Relaxed structures: TiN(001) on LaScO3(001) (orthorhombic perovskite structure)

The metal film is strained to fit the substrate, and the learned potential PET-MAD placed it. DFT then relaxed the substrate's upper half and the film's two nearest planes, with the rest of the film rigid.

The substrate's slab alone (24 La, 72 O and 24 Sc atoms), relaxed in r2SCAN+rVV10:
120
Lattice="5.7757 0 0 0 24.2141 0 0 0 29.7944" pbc="T T F"
O 3.713 4.114 5.5
O 3.713 8.003 5.502
O 3.713 12.186 5.5
O 3.713 16.075 5.502
O 3.713 20.257 5.5
O 3.713 24.146 5.502
O 0.271 2.022 5.806
O 0.271 10.094 5.806
O 0.271 18.165 5.806
La 2.684 2.023 6.149
La 2.684 10.095 6.149
La 2.684 18.166 6.149
La 2.697 6.058 6.321
La 2.697 14.129 6.321
La 2.697 22.2 6.321
Sc 5.529 0.083 6.372
Sc 5.529 3.96 6.371
Sc 5.529 8.155 6.372
Sc 5.529 12.032 6.371
Sc 5.529 16.226 6.372
Sc 5.529 20.103 6.371
O 0.149 6.058 6.53
O 0.149 14.13 6.53
O 0.149 22.201 6.53
O 1.63 0.295 7.516
O 1.631 3.757 7.514
O 1.63 8.366 7.516
O 1.631 11.828 7.514
O 1.63 16.438 7.516
O 1.631 19.899 7.514
O 4.667 0.357 8.128
O 4.666 3.684 8.126
O 4.667 8.428 8.128
O 4.666 11.755 8.126
O 4.667 16.499 8.128
O 4.666 19.826 8.126
O 3.124 6.056 8.607
O 3.124 14.128 8.607
O 3.124 22.199 8.607
Sc 2.877 -0.001 9.166
La 0.253 2.021 9.157
Sc 2.877 4.042 9.165
La 5.584 6.056 9.18
Sc 2.877 8.07 9.166
La 0.253 10.093 9.157
Sc 2.877 12.114 9.165
La 5.584 14.127 9.18
Sc 2.877 16.142 9.166
La 0.253 18.164 9.157
Sc 2.877 20.185 9.165
La 5.584 22.198 9.18
O 2.703 2.02 9.693
O 2.703 10.092 9.693
O 2.703 18.163 9.693
O 1.18 4.453 10.339
O 1.18 7.654 10.339
O 1.18 12.525 10.339
O 1.18 15.725 10.339
O 1.18 20.596 10.339
O 1.18 23.797 10.339
O 4.077 4.5 10.844
O 4.076 7.611 10.845
O 4.077 12.572 10.844
O 4.076 15.682 10.845
O 4.077 20.643 10.844
O 4.076 23.754 10.845
O 5.571 2.019 11.5
O 5.571 10.091 11.5
O 5.571 18.162 11.5
Sc 5.756 4.046 12.024
La 2.694 6.055 12.012
Sc 5.756 8.064 12.024
Sc 5.756 12.118 12.024
La 2.694 14.127 12.012
Sc 5.756 16.136 12.024
Sc 5.756 20.189 12.024
La 2.694 22.198 12.012
Sc 5.756 24.207 12.024
La 3.129 2.02 12.051
La 3.129 10.092 12.051
La 3.129 18.163 12.051
O 0.239 6.055 12.599
O 0.239 14.127 12.599
O 0.239 22.198 12.599
O 1.762 0.365 13.073
O 1.761 3.674 13.074
O 1.762 8.436 13.073
O 1.761 11.745 13.074
O 1.762 16.507 13.073
O 1.761 19.817 13.074
O 4.498 0.292 13.664
O 4.497 3.746 13.662
O 4.498 8.363 13.664
O 4.497 11.817 13.662
O 4.498 16.434 13.664
O 4.497 19.888 13.662
O 3.03 6.055 14.688
O 3.03 14.126 14.688
O 3.03 22.198 14.688
Sc 2.63 0.08 14.826
Sc 2.63 3.959 14.827
Sc 2.63 8.152 14.826
Sc 2.63 12.03 14.827
Sc 2.63 16.223 14.826
Sc 2.63 20.102 14.827
La 5.578 6.056 14.879
La 5.578 14.127 14.879
La 5.578 22.198 14.879
La 5.567 2.019 15.023
La 5.567 10.091 15.023
La 5.567 18.162 15.023
O 3.154 2.019 15.383
O 3.154 10.091 15.383
O 3.154 18.162 15.383
O 0.811 4.107 15.689
O 0.812 8.003 15.69
O 0.811 12.178 15.689
O 0.812 16.075 15.69
O 0.811 20.25 15.689
O 0.812 24.146 15.69

The strained film alone (64 N and 64 Ti atoms), relaxed in r2SCAN+rVV10:
128
Lattice="5.7757 0 0 0 24.2141 0 0 0 29.7944" pbc="T T F"
N 0.237 0.4 17.829
N 3.125 0.4 17.829
N 0.237 3.427 17.829
N 3.125 3.427 17.829
N 0.237 6.454 17.829
N 3.125 6.454 17.829
N 0.237 9.48 17.829
N 3.125 9.48 17.829
N 0.237 12.507 17.829
N 3.125 12.507 17.829
N 0.237 15.534 17.829
N 3.125 15.534 17.829
N 0.237 18.561 17.829
N 3.125 18.561 17.829
N 0.237 21.588 17.829
N 3.125 21.588 17.829
Ti 1.681 1.914 17.989
Ti 4.569 1.914 17.989
Ti 1.681 4.941 17.989
Ti 4.569 4.941 17.989
Ti 1.681 7.967 17.989
Ti 4.569 7.967 17.989
Ti 1.681 10.994 17.989
Ti 4.569 10.994 17.989
Ti 1.681 14.021 17.989
Ti 4.569 14.021 17.989
Ti 1.681 17.048 17.989
Ti 4.569 17.048 17.989
Ti 1.681 20.074 17.989
Ti 4.569 20.074 17.989
Ti 1.681 23.101 17.989
Ti 4.569 23.101 17.989
Ti 0.237 0.401 20.003
Ti 3.125 0.401 20.003
N 1.681 1.914 19.99
N 4.569 1.914 19.99
Ti 0.237 3.427 20.003
Ti 3.125 3.427 20.003
N 1.681 4.941 19.99
N 4.569 4.941 19.99
Ti 0.237 6.454 20.003
Ti 3.125 6.454 20.003
N 1.681 7.967 19.99
N 4.569 7.967 19.99
Ti 0.237 9.481 20.003
Ti 3.125 9.481 20.003
N 1.681 10.994 19.99
N 4.569 10.994 19.99
Ti 0.237 12.508 20.003
Ti 3.125 12.508 20.003
N 1.681 14.021 19.99
N 4.569 14.021 19.99
Ti 0.237 15.534 20.003
Ti 3.125 15.534 20.003
N 1.681 17.048 19.99
N 4.569 17.048 19.99
Ti 0.237 18.561 20.003
Ti 3.125 18.561 20.003
N 1.681 20.075 19.99
N 4.569 20.075 19.99
Ti 0.237 21.588 20.003
Ti 3.125 21.588 20.003
N 1.681 23.101 19.99
N 4.569 23.101 19.99
N 0.237 0.4 22.121
N 3.124 0.4 22.121
Ti 1.681 1.914 22.121
Ti 4.569 1.914 22.121
N 0.237 3.427 22.121
N 3.124 3.427 22.121
Ti 1.681 4.94 22.121
Ti 4.569 4.94 22.121
N 0.237 6.454 22.121
N 3.124 6.454 22.121
Ti 1.681 7.967 22.121
Ti 4.569 7.967 22.121
N 0.237 9.48 22.121
N 3.124 9.48 22.121
Ti 1.681 10.994 22.121
Ti 4.569 10.994 22.121
N 0.237 12.507 22.121
N 3.124 12.507 22.121
Ti 1.681 14.021 22.121
Ti 4.569 14.021 22.121
N 0.237 15.534 22.121
N 3.124 15.534 22.121
Ti 1.681 17.047 22.121
Ti 4.569 17.047 22.121
N 0.237 18.561 22.121
N 3.124 18.561 22.121
Ti 1.681 20.074 22.121
Ti 4.569 20.074 22.121
N 0.237 21.588 22.121
N 3.124 21.588 22.121
Ti 1.681 23.101 22.121
Ti 4.569 23.101 22.121
Ti 0.237 0.4 24.234
Ti 3.124 0.4 24.234
N 1.681 1.914 24.234
N 4.569 1.914 24.234
Ti 0.237 3.427 24.234
Ti 3.124 3.427 24.234
N 1.681 4.94 24.234
N 4.569 4.94 24.234
Ti 0.237 6.454 24.234
Ti 3.124 6.454 24.234
N 1.681 7.967 24.234
N 4.569 7.967 24.234
Ti 0.237 9.48 24.234
Ti 3.124 9.48 24.234
N 1.681 10.994 24.234
N 4.569 10.994 24.234
Ti 0.237 12.507 24.234
Ti 3.124 12.507 24.234
N 1.681 14.021 24.234
N 4.569 14.021 24.234
Ti 0.237 15.534 24.234
Ti 3.124 15.534 24.234
N 1.681 17.047 24.234
N 4.569 17.047 24.234
Ti 0.237 18.561 24.234
Ti 3.124 18.561 24.234
N 1.681 20.074 24.234
N 4.569 20.074 24.234
Ti 0.237 21.587 24.234
Ti 3.124 21.587 24.234
N 1.681 23.101 24.234
N 4.569 23.101 24.234
